Relaxed structures: P6/mmm VB2(10-11) on I-42d CuPN2(100)

6 cells of VB2(10-11) on 2 of CuPN2(100), with [10-1-2] along [001]; the film is strained by −0.6% and −3.4% in the plane and +0.9% along its normal. The learned potential PET-MAD placed the film on the substrate, for up to three pairs of terminations. DFT then relaxed up to 6 Å on each side of the interface, with the rest of the substrate held and the rest of the film rigid, and the same atoms of each slab alone.

The interface (72 B, 32 Cu, 64 N, 32 P and 36 V atoms), relaxed in r2SCAN+rVV10:
236
Lattice="0 7.6672 0 -8.9001 0 0 0 0 43.2" pbc="T T F"
P -8.336 3.765 6.647
P -3.886 3.765 6.647
Cu -5.082 0.855 7.281
Cu -0.632 0.855 7.281
N -5.051 2.812 7.271
N -0.601 2.812 7.271
N -7.337 0.782 7.668
N -2.887 0.782 7.668
N -8.018 5.031 7.685
N -3.568 5.031 7.685
Cu -6.397 3.93 8.004
Cu -1.947 3.93 8.004
N -5.486 6.768 8.178
N -1.035 6.768 8.178
Cu -8.119 2.259 8.633
Cu -3.669 2.259 8.633
P -8.838 5.788 8.867
P -4.388 5.788 8.867
P -6.688 7.639 8.893
P -2.238 7.639 8.893
N -7.739 6.663 9.747
N -3.289 6.663 9.747
N -5.182 4.751 9.906
N -0.732 4.751 9.906
N -5.913 0.949 10.018
N -1.463 0.949 10.018
N -7.761 2.889 10.394
N -3.311 2.889 10.394
Cu -8.894 0.046 11.059
Cu -4.444 0.046 11.059
P -6.644 1.918 11.073
P -2.194 1.918 11.073
P -4.451 3.833 11.051
P -0.001 3.833 11.051
Cu -6.618 5.669 11.077
Cu -2.168 5.669 11.077
N -5.553 2.889 11.851
N -1.103 2.889 11.851
N -7.411 0.958 12.188
N -2.961 0.958 12.188
N -8.164 4.792 12.188
N -3.714 4.792 12.188
N -5.563 6.709 12.564
N -1.113 6.709 12.564
P -6.675 0 13.3
P -2.225 0 13.3
Cu -4.45 1.917 13.3
Cu 0 1.917 13.3
Cu -6.675 3.834 13.3
Cu -2.225 3.834 13.3
P -4.45 5.75 13.3
P 0 5.75 13.3
N -7.788 6.709 14.036
N -3.337 6.709 14.036
N -5.939 0.958 14.412
N -1.489 0.958 14.412
N -5.186 4.792 14.412
N -0.736 4.792 14.412
N -7.788 2.875 14.789
N -3.337 2.875 14.789
Cu -4.45 0 15.525
Cu 0 0 15.525
P -6.675 1.917 15.525
P -2.225 1.917 15.525
P -4.45 3.834 15.525
P 0 3.834 15.525
Cu -6.675 5.75 15.525
Cu -2.225 5.75 15.525
N -5.563 2.875 16.261
N -1.113 2.875 16.261
N -7.411 0.958 16.638
N -2.961 0.958 16.638
N -8.164 4.792 16.638
N -3.714 4.792 16.638
N -5.563 6.709 17.014
N -1.113 6.709 17.014
P -6.675 0 17.75
P -2.225 0 17.75
Cu -4.45 1.917 17.75
Cu 0 1.917 17.75
Cu -6.675 3.834 17.75
Cu -2.225 3.834 17.75
P -4.45 5.75 17.75
P 0 5.75 17.75
N -7.788 6.709 18.486
N -3.337 6.709 18.486
N -5.939 0.958 18.863
N -1.489 0.958 18.863
N -5.186 4.792 18.863
N -0.736 4.792 18.863
N -7.801 2.859 19.215
N -3.361 2.87 19.215
Cu -2.27 5.693 19.947
Cu -8.889 0.084 19.971
Cu -4.453 0.054 20.001
P -6.684 1.916 20.003
P -2.236 1.926 19.986
P -4.481 3.8 20
P -0.006 3.803 19.995
Cu -6.693 5.715 20.013
N -5.606 2.891 20.716
N -1.14 2.878 20.695
N -7.42 0.936 21.057
N -2.978 0.964 21.055
N -3.72 4.745 21.118
N -8.143 4.752 21.104
N -1.102 6.694 21.257
N -5.534 6.735 21.369
Cu -2.135 3.96 22.087
P -6.714 7.636 22.146
P -2.188 7.652 22.083
P -4.495 5.744 22.235
P -0.036 5.776 22.172
Cu -6.574 3.781 22.394
N -7.756 6.637 22.887
N -3.324 6.737 22.89
N -1.249 0.753 23.105
N -0.952 4.97 23.217
N -5.967 0.83 23.342
N -7.897 2.777 23.437
N -5.216 4.901 23.366
P -6.559 2.193 24.008
Cu -0.44 3.578 24.341
Cu -2.443 5.518 24.327
Cu -4.472 0.131 24.383
Cu -6.494 5.855 24.48
P -1.415 1.181 24.586
N -3.041 1.58 24.838
B -6.234 2.534 25.877
B -3.265 2.571 25.918
B -4.768 6.498 26.03
B -0.351 2.567 26.053
B -7.736 6.475 26.051
B -1.771 6.46 26.084
V -7.744 4.212 26.525
V -4.761 4.223 26.465
B -3.276 5.858 26.494
V -6.24 0.382 26.554
V -3.251 0.406 26.561
V -0.344 0.405 26.559
B -7.729 2.034 26.641
V -1.781 4.226 26.551
B -6.248 5.865 26.595
B -0.297 5.87 26.578
B -4.789 2.072 26.694
B -1.78 2.122 26.894
B -6.236 4.802 28.012
B -3.288 4.822 28.008
B -0.303 4.817 28.042
B -7.72 0.997 28.064
B -4.764 0.988 28.06
B -1.785 0.975 28.129
V -6.243 2.636 28.428
V -3.28 2.645 28.422
V -0.3 2.631 28.45
V -7.708 6.46 28.396
V -4.77 6.456 28.417
V -1.802 6.465 28.424
B -6.242 0.434 28.74
B -3.287 0.429 28.75
B -7.719 4.271 28.728
B -4.76 4.275 28.715
B -1.797 4.285 28.735
B -0.294 0.422 28.751
B -7.72 3.179 30.048
B -4.759 3.176 30.038
B -1.793 3.178 30.044
B -6.24 6.999 30.037
B -3.277 6.996 30.046
B -0.304 6.994 30.046
V -7.721 0.982 30.402
V -4.758 0.982 30.399
V -1.786 0.978 30.406
V -6.238 4.824 30.386
V -3.276 4.819 30.394
V -0.307 4.821 30.392
B -6.24 2.625 30.705
B -3.273 2.625 30.705
B -0.307 2.625 30.705
B -7.723 6.458 30.705
B -4.757 6.458 30.705
B -1.79 6.458 30.705
B -6.24 1.539 32.024
B -3.273 1.539 32.024
B -0.307 1.539 32.024
B -7.723 5.372 32.024
B -4.757 5.372 32.024
B -1.79 5.372 32.024
V -7.723 3.184 32.354
V -4.757 3.184 32.354
V -1.79 3.184 32.354
V -6.24 7.018 32.354
V -3.273 7.018 32.354
V -0.307 7.018 32.354
B -7.724 1.001 32.676
B -4.757 1.001 32.676
B -1.79 1.001 32.676
B -6.24 4.835 32.676
B -3.274 4.835 32.676
B -0.307 4.835 32.676
B -6.24 3.752 33.998
B -3.273 3.752 33.998
B -0.306 3.752 33.998
B -7.723 7.585 33.998
B -4.756 7.585 33.998
B -1.79 7.585 33.998
V -6.239 1.561 34.286
V -3.272 1.561 34.286
V -0.306 1.561 34.286
V -7.722 5.395 34.286
V -4.756 5.395 34.286
V -1.789 5.395 34.286
B -7.723 3.198 34.664
B -4.756 3.198 34.664
B -1.789 3.198 34.664
B -6.239 7.032 34.664
B -3.273 7.032 34.664
B -0.306 7.032 34.664
B -7.723 2.187 36.182
B -4.757 2.187 36.182
B -1.79 2.187 36.182
V -6.24 3.829 36.169
V -3.273 3.829 36.169
V -0.306 3.829 36.169
B -6.24 6.021 36.182
B -3.273 6.021 36.182
B -0.307 6.021 36.182
V -7.723 7.663 36.169
V -4.756 7.663 36.169
V -1.79 7.663 36.169
B -6.239 1.57 36.616
B -3.272 1.57 36.616
B -0.305 1.57 36.616
B -7.722 5.404 36.616
B -4.755 5.404 36.616
B -1.789 5.404 36.616

The strained slab of P6/mmm VB2(10-11) alone (72 B and 36 V atoms), relaxed in r2SCAN+rVV10:
108
Lattice="0 7.6672 0 -8.9001 0 0 0 0 24" pbc="T T F"
B -6.226 2.598 6.76
B -3.26 2.598 6.76
B -0.293 2.598 6.76
B -7.71 6.432 6.76
B -4.743 6.432 6.759
B -1.776 6.432 6.76
B -7.71 1.981 7.142
B -4.743 1.981 7.142
B -1.776 1.982 7.142
B -6.226 5.815 7.142
B -3.26 5.815 7.142
B -0.293 5.815 7.142
V -6.226 0.349 7.185
V -3.26 0.349 7.185
V -0.293 0.349 7.185
V -7.71 4.183 7.185
V -4.743 4.183 7.185
V -1.776 4.183 7.185
B -7.71 0.977 8.682
B -4.743 0.977 8.682
B -1.776 0.977 8.682
B -6.226 4.81 8.682
B -3.26 4.81 8.682
B -0.293 4.81 8.682
V -6.226 2.608 9.06
V -3.26 2.608 9.06
V -0.293 2.608 9.06
V -7.71 6.441 9.06
V -4.743 6.441 9.06
V -1.776 6.441 9.06
B -6.226 0.412 9.362
B -3.26 0.412 9.362
B -0.293 0.412 9.362
B -7.71 4.246 9.362
B -4.743 4.246 9.362
B -1.776 4.246 9.362
B -7.71 3.151 10.673
B -4.743 3.151 10.673
B -1.776 3.151 10.673
B -6.226 6.985 10.673
B -3.26 6.985 10.673
B -0.293 6.985 10.673
V -7.71 0.963 11.023
V -4.743 0.963 11.023
V -1.776 0.963 11.023
V -6.226 4.796 11.023
V -3.26 4.796 11.023
V -0.293 4.796 11.023
B -6.226 2.604 11.335
B -3.26 2.604 11.335
B -0.293 2.604 11.335
B -7.71 6.437 11.335
B -4.743 6.437 11.335
B -1.776 6.437 11.335
B -6.226 1.518 12.654
B -3.26 1.518 12.654
B -0.293 1.518 12.654
B -7.71 5.351 12.654
B -4.743 5.351 12.654
B -1.776 5.351 12.654
V -7.71 3.163 12.984
V -4.743 3.163 12.984
V -1.776 3.163 12.984
V -6.226 6.997 12.984
V -3.26 6.997 12.984
V -0.293 6.997 12.984
B -7.71 0.98 13.306
B -4.743 0.98 13.306
B -1.776 0.98 13.306
B -6.226 4.813 13.306
B -3.26 4.813 13.306
B -0.293 4.813 13.306
B -6.226 3.731 14.628
B -3.259 3.731 14.628
B -0.292 3.731 14.628
B -7.709 7.564 14.628
B -4.742 7.564 14.628
B -1.776 7.564 14.628
V -6.225 1.54 14.915
V -3.259 1.54 14.915
V -0.292 1.54 14.915
V -7.709 5.374 14.915
V -4.742 5.374 14.915
V -1.775 5.374 14.915
B -7.709 3.177 15.294
B -4.742 3.177 15.294
B -1.776 3.177 15.294
B -6.226 7.011 15.294
B -3.259 7.011 15.294
B -0.292 7.011 15.294
B -7.71 2.166 16.811
B -4.743 2.166 16.811
B -1.776 2.166 16.811
V -6.226 3.808 16.798
V -3.259 3.808 16.798
V -0.292 3.808 16.798
B -6.226 6 16.811
B -3.26 6 16.811
B -0.293 6 16.811
V -7.709 7.642 16.798
V -4.743 7.642 16.798
V -1.776 7.642 16.798
B -6.225 1.549 17.246
B -3.258 1.549 17.246
B -0.292 1.549 17.246
B -7.708 5.382 17.246
B -4.742 5.382 17.246
B -1.775 5.382 17.246
